Relaxed structures: amorphous Ta40Zr39La21 oxide

A learned potential made each cell by melting and quenching, and DFT then relaxed it at 0 K.

A cell of the glass, with its volume free (La7O69Ta13Zr13), relaxed in r2SCAN+rVV10:
102
Lattice="11.1152 0 0 0 11.1152 0 0 0 11.1152" pbc="T T T"
O 6.058 9.375 0.107
O 0.753 5.274 0.17
O 2.369 0.44 0.293
O 5.228 0.665 0.437
O 9.907 2.432 0.417
Zr 3.023 2.316 0.498
O 6.96 4.234 0.537
O 10.569 10.319 0.516
Ta 6.696 2.215 0.734
Ta 2.155 6.484 0.673
O 0.841 7.902 0.731
O 7.803 0.541 0.773
O 3.135 4.635 0.917
Ta 5.17 5.112 0.897
O 3.992 6.941 0.992
Zr 8.296 5.828 1.062
O 4.944 3.042 1.216
Zr 1.479 9.899 1.236
O 6.407 6.536 1.499
O 9.413 7.61 1.642
Zr 9.716 0.796 1.705
Ta 5.238 10.112 1.67
O 3.478 9.637 1.882
O 2.041 2.744 2.225
O 10.094 5.195 2.16
O 0.585 0.35 2.366
O 7.574 2.604 2.446
O 1.615 6.082 2.637
Ta 10.993 7.126 2.704
O 6.184 8.835 2.775
O 0.749 8.844 2.95
O 5.875 0.253 2.975
O 4.898 5.132 2.963
O 10.406 2.424 3.229
Zr 2.899 4.408 3.213
O 7.814 5.25 3.197
O 9.012 10.66 3.177
O 2.961 0.598 3.679
Ta 1.352 1.525 3.733
Ta 9.617 4.08 3.737
Zr 6.216 6.895 3.727
Zr 6.533 3.532 3.988
Zr 7.303 10.109 4.126
O 4.456 3.04 4.262
O 10.232 7.349 4.303
O 1.922 3.133 4.627
Zr 4.684 0.899 4.788
O 10.885 4.832 4.861
O 7.302 8.141 4.865
La 10.825 9.584 4.933
O 8.332 3.552 5.013
O 2.938 5.328 5.01
O 6.558 1.784 5.07
O 4.647 7.441 5.072
O 0.554 0.68 5.243
O 5.616 10.344 5.347
O 6.283 5.31 5.365
O 1.757 8.224 5.79
O 8.552 10.36 5.861
Zr 3.515 3.447 6.131
Ta 3.072 6.956 6.111
O 3.572 1.459 6.328
O 10.24 3.066 6.716
Ta 0.031 4.721 6.847
La 5.957 8.829 6.906
La 7.896 2.26 7.145
O 5.497 3.275 7.153
O 1.794 3.477 7.207
Ta 6.03 5.091 7.217
O 4.045 5.301 7.271
O 9.901 5.991 7.303
O 1.531 6.072 7.316
O 10.784 9.785 7.331
La 0.607 1.364 7.477
O 3.739 7.941 7.664
O 8.249 8.334 7.762
Ta 8.943 10.174 7.762
O 7.09 11.017 7.93
O 7.711 4.609 7.979
O 9.553 0.877 8.158
O 6.319 6.748 8.221
O 2.085 10.795 8.285
La 1.281 8.354 8.398
Zr 8.513 6.509 8.735
O 0.003 4.133 8.837
La 2.618 4.552 9.144
O 4.92 10.24 9.067
O 10.342 7.723 9.466
O 3.586 1.856 9.618
Ta 3.287 11.051 9.637
O 8.528 10 9.78
O 2.499 6.731 9.919
O 6.933 1.987 9.963
La 4.753 7.749 9.966
Zr 6.748 11.022 9.979
O 4.902 5.287 10.154
O 2.645 9.332 10.405
O 9.242 5.08 10.464
O 1.411 2.916 10.567
O 7.962 7.273 10.596
Ta 10.767 3.882 10.655
Zr 9.531 8.657 10.947

A cell of the glass, with its volume free (La7O67Ta13Zr12), relaxed in r2SCAN+rVV10:
99
Lattice="10.9018 0 0 0 10.9018 0 0 0 10.9018" pbc="T T T"
O 8.359 4.293 0.083
Ta 8.033 8.105 0.117
O 9.141 9.797 0.062
O 2.28 5.872 0.169
O 6.756 6.671 0.185
O 1.522 10.046 0.536
O 10.61 0.939 0.906
O 0.028 3.877 0.884
O 5.101 5.051 0.913
La 4.23 7.337 0.936
O 6.904 0.724 1.168
Ta 1.089 2.187 1.26
O 10.084 6.004 1.767
Zr 5.01 0.713 1.926
O 8.723 2.477 1.877
Ta 9.004 4.352 1.947
Zr 1.222 5.594 1.853
O 2.239 3.759 2.035
O 8.024 8.454 2.002
O 2.022 7.718 2.15
O 3.981 9.765 2.102
La 8.916 10.766 2.339
O 2.286 0.958 2.383
O 4.543 2.582 2.358
O 7.384 5.181 2.529
Ta 1.976 9.627 2.472
Zr 5.36 4.467 2.801
O 0.164 10.028 3.042
O 4.525 6.293 3.149
O 0.469 2.36 3.342
Zr 2.682 2.613 3.702
O 6.656 3.072 3.741
O 6.656 0.164 3.905
O 9.621 4.306 3.873
O 1.501 5.315 3.891
La 8.243 6.971 3.876
O 10.472 7.273 4.346
O 3.854 1.046 4.396
O 9.151 1.404 4.382
O 6.244 8.2 4.351
O 2.301 9.379 4.365
O 4.065 3.96 4.605
Ta 7.238 1.819 4.897
Ta 10.46 2.884 4.925
La 3.915 7.723 4.875
O 8.679 9.198 5.1
Ta 0.519 6.016 5.271
Ta 6.859 9.651 5.375
La 0.176 10.167 5.36
O 1.594 2.719 5.465
O 6.228 5.076 5.843
O 4.893 9.95 5.947
O 1.982 6.904 6.021
O 5.59 2.051 6.078
O 8.225 3.024 6.101
Ta 3.961 0.672 6.208
O 10.812 4.432 6.179
O 7.521 0.382 6.407
Ta 4.752 3.955 6.397
O 8.731 6.168 6.403
O 2.164 0.275 6.491
O 10.516 1.677 6.614
O 0.095 8.36 6.839
O 6.69 8.612 7.045
Ta 7.723 4.764 7.174
O 3.549 5.071 7.228
O 3.598 2.377 7.395
Zr 1.43 2.219 7.53
O 3.575 8.22 7.509
Zr 8.711 1.45 7.794
Ta 1.683 7.976 7.823
La 8.795 8.181 7.824
O 6.003 3.836 8.06
O 9.578 10.463 8.158
O 4.426 0.12 8.314
O 8.888 3.668 8.289
Zr 5.182 9.104 8.47
O 7.387 5.841 8.718
O 1.199 6.416 8.664
O 1.297 3.759 8.81
O 1.331 0.764 8.88
O 7.046 1.337 9.023
O 1.283 9.243 9.115
Zr 5.131 2.029 9.193
Zr 2.847 5.071 9.237
O 4.652 6.282 9.49
O 9.569 1.637 9.679
O 4.138 3.727 9.75
La 10.232 4.953 9.664
O 6.924 8.896 9.663
O 9.375 7.258 10.002
Zr 10.619 10.718 9.969
Ta 6.007 5.071 10.083
O 4.046 9.049 10.12
Zr 2.812 10.75 10.103
O 6.252 3.124 10.601
O 4.517 0.85 10.834
O 2.196 1.851 10.788
Zr 7.935 2.121 10.886

A cell of the glass, with its volume free (La7O69Ta13Zr13), relaxed in r2SCAN+rVV10:
102
Lattice="11.1716 0 0 0 11.1716 0 0 0 11.1716" pbc="T T T"
O 7.076 4.455 0.115
La 3.016 8.059 0.126
Ta 8.04 2.869 0.278
O 8.278 9.289 0.257
O 1.256 6.009 0.488
O 6.992 7.091 0.584
La 6.46 10.96 0.586
O 10.908 10.796 0.918
O 1.942 1.057 1.06
O 4.458 1.074 1.074
Zr 0.051 1.839 1.287
Zr 5.727 5.413 1.298
O 6.769 2.112 1.398
O 9.415 2.955 1.578
Ta 8.449 7.778 1.63
Zr 3.256 2.753 1.707
O 10.215 8.648 1.836
O 4.839 9.454 1.803
O 1.263 3.348 1.99
Zr 3.302 10.86 2.069
O 9.213 6.108 2.213
O 4.233 4.382 2.326
O 1.692 9.418 2.334
O 7.839 0.152 2.708
La 1.042 5.511 2.907
O 5.74 6.659 2.874
Ta 11.068 10.212 2.936
O 10.786 0.891 3.04
O 7.208 4.275 2.966
O 7.465 8.694 2.977
Zr 7.632 2.17 3.332
O 3.459 1.402 3.374
O 3.339 7.447 3.452
Zr 5.321 8.515 3.596
Ta 8.746 5.138 3.83
O 9.748 9.622 4.14
O 3.694 10.051 4.082
O 0.751 7.499 4.276
Ta 2.176 8.714 4.326
Ta 7.954 10.29 4.338
O 6.054 1.99 4.391
O 10.56 5.246 4.443
O 8.979 3.243 4.466
O 1.024 10.307 4.554
O 6.04 10.328 4.579
La 4.54 5.42 4.655
O 2.2 4.548 4.754
O 7.964 6.486 4.764
Zr 4.583 0.724 5.023
O 8.479 0.709 5.208
O 5.302 7.656 5.51
O 0.458 2.359 5.633
O 4.29 3.235 5.762
Ta 2.233 3.01 5.936
O 7.927 9 5.969
O 2.86 1.121 6.059
Zr 9.691 2.178 6.116
O 2.51 8.558 6.21
O 6.288 5.07 6.266
La 0.278 6.595 6.452
Zr 7.389 6.866 6.72
O 5.648 1.202 6.889
O 7.866 3.086 6.94
Ta 5.933 3.224 6.868
O 3.572 6.108 6.925
O 9.29 5.813 7.006
O 10.932 8.834 6.998
La 1.36 10.747 7.065
O 10.205 0.466 7.327
Ta 4.135 7.877 7.293
O 4.61 9.929 7.278
Zr 9.215 9.729 7.374
O 2.064 3.684 7.594
O 10.121 2.82 8.017
O 5.901 7.569 8.023
O 7.791 0.05 8.19
Ta 5.882 10.936 8.282
O 8.507 8.173 8.388
O 5.249 3.645 8.479
Zr 8.808 4.49 8.496
O 7.405 5.872 8.824
O 0.911 6.163 8.759
O 1.964 0.615 8.892
O 3.376 7.794 9.005
Ta 9.5 1.274 9.192
La 3.367 4.934 9.172
O 9.99 10.424 9.449
O 8.139 2.776 9.482
O 5.123 0.803 9.606
O 6.179 9.537 9.679
Zr 7.164 7.709 9.761
O 9.998 4.86 10.115
Zr 3.154 0.983 10.338
Ta 11.16 6.348 10.349
O 10.768 1.822 10.428
O 0.608 8.365 10.472
O 3.207 3.037 10.83
O 8.354 0.919 10.853
O 9.525 7.385 10.856
Ta 10.257 9.386 10.999
O 4.434 6.103 11.114
O 3.172 10.266 11.138

A cell of the glass, with its volume free (La7O69Ta13Zr13), relaxed in r2SCAN+rVV10:
102
Lattice="11.1248 0 0 0 11.1248 0 0 0 11.1248" pbc="T T T"
La 10.731 6.038 0.226
O 4.168 3.292 0.272
La 0.764 9.774 0.256
O 9.502 10.357 0.274
O 7.23 0.051 0.359
O 7.183 3.955 0.574
Zr 3.41 7.19 0.774
Zr 5.618 9.747 0.798
O 3.136 9.32 1.148
O 2.847 5.264 1.186
O 5.364 7.784 1.166
O 8.336 6.378 1.275
O 10.77 7.943 1.333
O 9.13 1.682 1.588
La 0.2 2.487 1.786
O 9.876 4.408 1.836
Ta 8.528 0.019 1.984
O 0.905 0.047 2.089
Ta 7.954 4.571 2.138
Ta 3.719 3.817 2.264
O 7.315 9.437 2.324
O 4.946 10.455 2.585
O 2.331 2.771 2.676
O 6.254 5.506 2.704
O 5.148 2.609 2.761
O 3.33 7.371 2.847
La 9.072 7.83 2.969
Ta 3.323 9.424 3.071
O 9.833 10.219 3.066
O 7.314 0.598 3.408
O 7.747 3.329 3.594
O 1.478 8.915 3.675
O 3.809 4.922 3.848
Zr 5.061 6.659 3.775
Ta 0.523 10.728 3.901
O 2.679 11.059 3.945
O 10.848 1.378 4.01
O 10.905 6.736 4.12
Zr 6.287 9.882 4.215
Zr 6.324 2.141 4.29
O 0 3.72 4.357
O 4.54 8.77 4.414
O 8.61 5.705 4.477
O 6.868 7.749 4.507
O 5.188 0.422 4.991
Ta 10.354 5.197 5.166
Zr 0.972 7.822 5.393
O 10.922 9.54 5.406
Zr 3.321 1.019 5.62
O 7.752 10.174 5.618
O 1.168 0.364 5.719
Ta 0.125 2.175 5.733
O 1.988 2.7 5.767
O 5.129 6.258 5.821
O 4.798 2.878 5.925
O 0.872 5.775 6.106
Zr 7.33 6.511 6.166
O 9.796 0.803 6.326
O 7.181 1.724 6.399
La 3.033 4.723 6.377
O 2.631 7.897 6.526
O 10.021 3.472 6.573
O 7.253 4.415 6.842
O 9.404 5.731 6.919
Ta 8.126 0.191 6.96
O 8.478 7.993 6.969
O 5.472 9.349 7.083
O 3.279 0.102 7.307
O 0.071 8.205 7.342
Zr 0.187 10.535 7.375
Ta 5.904 3.056 7.544
Zr 4.647 7.614 7.495
O 0.506 1.516 7.785
Ta 8.864 4.097 8.128
O 6.372 6.79 8.069
Ta 9.712 7.257 8.217
O 3.026 6.078 8.349
O 9.471 10.497 8.381
O 5.239 1.554 8.481
Zr 4.748 10.579 8.512
O 2.413 3.314 8.593
O 4.921 4.182 8.623
Zr 1.786 7.723 8.645
O 7.106 10.946 8.662
O 7.52 2.935 8.855
O 0.163 6.401 9.008
O 3.765 8.712 8.989
O 1.145 9.771 8.958
O 10.173 3.319 9.254
O 8.748 5.654 9.266
Ta 0.823 2.578 9.404
O 9.247 8.251 9.773
Ta 8.293 9.981 9.976
Zr 3.212 4.57 10.078
O 6.823 8.863 10.358
O 4.465 6.131 10.508
O 4.787 10.97 10.543
La 6.724 6.438 10.565
O 0.819 1.266 10.683
O 1.186 4.023 10.735
O 1.784 7.491 10.696
La 6.024 2.042 10.761

A cell of the glass, with its volume free (La7O69Ta13Zr13), relaxed in r2SCAN+rVV10:
102
Lattice="11.2352 0 0 0 11.2352 0 0 0 11.2352" pbc="T T T"
O 7.628 3.772 0.106
O 5.518 5.661 0.412
Ta 6.068 0.522 0.573
Ta 10.253 8.62 0.556
Ta 0.189 5.004 0.75
La 2.59 10.894 0.755
O 10.15 6.758 0.859
O 2.725 8.612 0.861
O 9.706 1.949 1.093
O 9.716 10.401 1.127
O 1.484 3.82 1.332
O 6.593 10.196 1.413
O 6.968 7.422 1.615
O 4.313 0.908 1.689
O 6.675 1.833 1.888
Zr 8.447 3.22 1.908
O 3.526 6.428 1.961
O 10.069 4.441 2.091
O 4.57 3.924 2.203
O 0.209 8.695 2.173
O 0.894 6.193 2.388
Ta 2.005 7.792 2.434
Zr 5.63 5.971 2.497
Ta 4.916 2.296 2.933
O 7.267 4.815 2.924
Zr 6.836 9.206 3.164
La 9.865 6.487 3.378
O 8.806 8.594 3.438
La 2.339 4.462 3.462
O 2.296 9.369 3.536
O 8.692 2.34 3.756
O 5.638 7.599 3.758
La 10.072 10.468 3.819
O 5.245 10.295 3.87
O 3.42 2.259 4.05
O 7.825 10.893 4.114
O 6.183 2.692 4.327
O 2.441 7.04 4.263
O 0.676 2.163 4.486
O 5.24 5.213 4.484
O 0.322 4.832 4.671
O 8.981 4.783 4.699
Zr 10.228 3.106 4.946
Ta 7.156 4.418 4.992
Zr 7.454 1.255 5.259
O 0.225 9.057 5.32
Ta 2.119 8.625 5.388
O 9.668 1.19 5.698
O 10.368 6.71 5.712
Zr 5.373 6.9 5.704
Zr 4.796 10.266 5.754
O 2.728 10.515 5.862
O 5.487 0.913 6.03
La 2.245 1.64 6.029
O 6.483 8.818 5.971
O 7.08 5.911 6.147
O 2.263 4.283 6.201
O 3.917 8.33 6.184
O 7.756 3.107 6.29
Ta 0.569 5.383 6.514
O 9.414 9.874 6.605
O 1.527 7.159 6.691
O 10.638 3.868 6.929
Ta 10.334 8.164 6.912
O 4.503 5.691 7.126
O 7.662 0.332 7.35
Zr 9.687 0.712 7.643
Zr 7.483 9.411 7.576
O 8.666 7.808 7.742
O 0.612 0.564 7.769
O 3.721 2.646 7.805
Ta 3.387 4.501 7.933
O 5.259 10.298 7.888
O 10.765 6.417 8.127
O 0.513 8.92 8.066
La 5.765 1.432 8.413
O 1.653 5.176 8.406
O 6.565 3.689 8.724
La 9.017 4.454 8.781
O 9.424 2.005 9.128
Zr 1.186 7.133 9.125
Ta 0.718 10.546 9.189
O 9.916 10.587 9.21
O 3.174 7.583 9.281
O 6.531 8.631 9.252
Zr 4.469 9.253 9.42
O 2.554 10.255 9.533
O 4.065 4.841 9.779
O 7.345 5.949 9.92
O 10.608 4.448 10.426
O 7.473 0.581 10.542
Ta 6.01 4.098 10.452
O 0.343 8.74 10.476
O 4.728 10.896 10.643
O 5.354 2.355 10.72
O 0.551 0.328 10.806
Zr 9.538 0.702 10.893
Ta 6.95 7.481 10.882
O 8.556 8.478 10.875
O 1.546 6.23 10.961
O 5.027 8.037 11.017
Zr 3.636 6.507 11.098

A cell of the glass, with its volume free (La7O67Ta13Zr12), relaxed in r2SCAN+rVV10:
99
Lattice="11.1669 0 0 0 11.1669 0 0 0 11.1669" pbc="T T T"
O 4.866 4.932 0.003
O 9.581 7.284 0.128
Zr 3.432 0.369 0.239
O 7.056 6.315 0.229
O 2.357 9.659 0.534
O 8.983 3.258 0.592
O 2.944 3.141 0.783
O 7.566 0.025 0.922
O 2.117 6.222 0.951
O 4.356 7.616 0.971
O 11.15 1.052 1.105
O 7.273 8.788 1.115
Zr 7.302 1.993 1.365
Ta 5.394 6.161 1.385
O 5.182 1.482 1.464
Ta 8.303 7.108 1.533
O 0.458 3.995 1.556
Ta 2.386 4.616 1.883
O 0.02 9.588 2.221
O 2.951 0.545 2.285
Ta 9.856 3.835 2.323
O 9.018 5.515 2.289
O 6.667 3.72 2.449
O 4.149 5.244 2.566
O 6.604 6.68 2.75
O 8.978 2.195 2.866
O 5.166 10.026 2.935
Zr 7.325 9.958 2.876
Ta 4.657 0.68 3.146
La 0.677 0.587 3.231
O 8.656 8.179 3.155
O 6.756 0.884 3.453
O 1.976 4.518 3.687
O 9.074 10.668 3.753
O 10.51 4.118 4.019
Zr 10.504 8.967 3.969
Ta 6.171 3.451 4.225
O 4.594 2.384 4.281
O 3.297 8.267 4.377
O 11.156 7.164 4.489
O 1.916 1.956 4.664
O 6.64 9.238 4.721
Zr 8.629 1.179 4.846
O 3.975 11.121 4.943
O 5.799 5.062 4.983
La 3.499 5.905 5.07
Ta 4.68 9.236 5.08
O 0.592 10.102 5.078
O 10.483 1.814 5.22
O 7.554 2.853 5.265
Zr 0.798 3.533 5.273
La 7.387 7 5.293
O 5.207 7.446 5.887
O 1.069 5.533 5.977
O 9.619 8.454 6.005
Zr 3.333 1.719 6.141
O 9.222 5.643 6.149
Ta 10.633 6.744 6.281
O 2.89 3.713 6.392
O 8.74 0.113 6.625
O 5.204 1.384 6.991
O 4.101 9.375 6.962
La 1.707 9.558 7.066
O 2.027 0.642 7.186
O 0.472 3.419 7.319
La 10.79 1.22 7.512
O 3.371 6.266 7.455
O 7.241 8.317 7.477
Zr 8.868 9.533 7.696
Zr 1.794 4.978 7.894
O 0.644 6.885 7.957
Zr 4.868 7.601 8
O 7.745 2.515 8.074
O 6.225 6.115 8.314
O 9.525 7.441 8.348
O 10.836 10.108 8.289
Ta 6.114 1.746 8.555
O 5.302 3.589 8.645
O 6.725 0.04 9.184
O 2.668 3.77 9.346
Zr 7.605 7.056 9.27
O 10.022 2.135 9.503
O 3.337 7.986 9.472
O 8.991 5.375 9.597
Zr 8.527 3.409 9.742
O 0.496 5.053 9.707
Ta 10.682 6.635 9.692
O 6.017 8.33 9.769
O 8.461 9.346 9.771
O 4.449 1.537 9.942
Ta 4.284 3.445 10.168
O 1.781 0.626 10.293
O 0.771 7.889 10.486
O 6.809 2.571 10.574
Ta 6.736 9.924 10.643
La 0.734 2.672 10.723
O 4.949 10.312 11.081
La 11.075 10.261 11.117
Ta 2.647 7.924 11.165
